Relaxed surfaces of Sc3As5O12 (I-43m)

Miller indices refer to the conventional cell with roughly a = 10.1 Å. A slab's termination, or an adsorbate's site, needn't be the most stable one. Unless it was free, the lattice is the bulk crystal's, which may come from another functional.

A (321) slab (40 As, 96 O and 24 Sc atoms), relaxed in r2SCAN with the first 68 atoms held:
160
Lattice="8.7716 0 0 -2.9239 21.8802 0 0 0 27.2005" pbc="T T F"
O 6.787 12.086 11.441
O 3.231 17.299 11.38
O 5.267 9.834 11.504
O -0.544 20.793 11.521
O 3.863 0.985 11.626
O 8.191 1.118 11.608
O 0.939 9.718 11.572
O 2.343 12.087 11.575
As 1.221 20.772 11.63
Sc 7.31 9.768 11.964
O 6.787 14.843 11.971
Sc 4.386 15.238 11.964
O 8.227 3.871 12.112
As 1.221 3.976 12.076
O 2.343 14.792 12.095
As 4.627 18.497 12.418
O 0.307 13.311 12.502
O 1.705 2.369 12.633
As 4.355 2.426 12.612
O 6.155 2.21 12.687
As -1.493 13.268 12.726
O 4.629 13.28 12.666
O 6.586 5.945 12.879
As 1.221 8.072 12.864
O -0.544 8.156 12.936
O 5.267 16.91 12.866
O -2.186 19.092 12.933
O 0.939 16.993 12.972
As 7.551 0.713 13.206
Sc 1.462 11.331 13.318
Sc -1.462 16.801 13.318
O -0.58 10.899 13.491
O -2.186 21.849 13.464
O 3.863 11.016 13.557
As 4.627 5.796 13.652
As 4.355 9.311 13.937
Sc 7.31 3.907 13.994
O 1.705 9.358 13.978
Sc 1.462 14.847 13.994
As -1.37 20.317 13.994
O 0.939 4.272 14.147
O 6.155 9.485 14.087
O 8.191 2.02 14.211
O 2.38 12.979 14.228
O 3.863 1.904 14.279
O 5.267 4.273 14.282
As 4.145 12.958 14.337
O 3.863 15.051 14.333
O -0.58 15.184 14.315
Sc 1.462 1.954 14.671
O 0.939 7.028 14.678
Sc 7.31 7.424 14.671
O 5.267 6.978 14.802
O -0.544 17.937 14.819
As 1.221 18.042 14.783
As -1.221 10.683 15.125
O 3.231 5.497 15.208
O 1.705 16.434 15.339
As 4.355 16.492 15.319
As 1.431 5.454 15.433
O 7.553 5.465 15.373
O 6.155 16.276 15.394
O 2.38 0.341 15.643
As 4.145 0.258 15.571
O -0.58 9.096 15.573
O 0.738 11.278 15.64
O -2.186 20.011 15.586
O 3.863 9.178 15.679
As 6.917 1.82 7.574
O 5.104 2.334 7.585
O 1.247 21.453 7.574
As -0.467 21.266 7.703
O 7.498 3.168 8.456
O 2.543 17.699 8.541
As 1.617 2.588 8.6
As 4.812 3.874 8.641
O -0.363 19.815 8.636
O 3.012 3.688 8.737
Sc 1.813 19.438 8.726
O 3.93 19.875 8.8
O -2.293 17.764 8.886
O 6.711 0.816 9.109
O 2.441 0.999 9.141
O 5.424 11.793 9.243
Sc 4.563 1.001 9.291
Sc 4.335 17.722 9.323
As 7.077 11.842 9.549
O 7.255 10.004 9.839
As -1.869 16.251 9.808
O -2.565 21.145 9.844
O 5.157 2.853 10.047
As 5.574 9.002 9.962
O 3.217 10.262 10.013
O 1.787 21.077 10.034
As 4.468 20.965 10.069
O 0.896 2.795 10.196
As 1.637 10.738 10.244
O 5.171 16.005 10.16
O 3.695 13.709 10.268
Sc -1.506 19.174 10.343
O 6.557 4.956 10.371
Sc 7.254 2.905 10.52
As 2.004 13.776 10.714
O 1.056 18.847 10.779
O 5.212 18.882 10.825
O 6.489 7.782 10.897
Sc 4.419 11.867 11.046
Sc 1.388 0.695 11.249
As 7.385 6.149 11.247
As 1.433 17.129 11.203
O -1.256 17.28 11.182
Sc 4.365 3.383 15.948
As -1.396 14.921 15.904
As 4.793 19.853 15.906
Sc 1.589 8.961 16.123
O 6.653 3.308 16.221
As 1.845 12.526 16.299
O 1.044 14.003 16.336
O 2.328 3.141 16.351
O 4.67 1.536 16.631
As 7.339 1.058 16.716
Sc 4.602 7.245 16.697
O 0.347 1.616 16.837
O 6.712 7.488 16.839
O 5.211 18.428 16.785
O 3.83 16.019 16.929
Sc -1.453 17.925 16.875
As 7.114 4.794 16.963
O -0.577 16.003 17.003
O 0.848 18.286 16.982
O 2.57 7.31 17.144
O 5.075 21.132 17.16
O 5.224 5.264 17.278
As 4.125 10.178 17.418
Sc 1.573 16.205 17.373
As 7.551 8.83 17.534
O 0.947 21.087 17.519
O 2.408 10.111 17.569
O 0.339 8.199 17.762
As 1.495 2.639 17.892
O 3.116 19.484 17.911
Sc -1.558 21.436 17.885
O 4.708 8.719 18.116
As 1.671 6.279 18.179
O 6.758 1.19 18.305
O -1.376 19.416 18.301
As 1.4 19.483 18.312
Sc 4.155 17.633 18.438
O 2.452 1.33 18.454
Sc 4.615 0.934 18.694
O 4.457 3.179 18.675
O 6.302 17.157 18.727
O 3.035 5.438 18.892
O 2.405 16.876 18.925
As 4.732 4.763 19.096
Sc 4.284 21.003 19.241
O -2.623 21.651 19.411
As -2.096 18.556 19.763
O 4.972 19.077 19.781
O 2.489 21.6 19.897
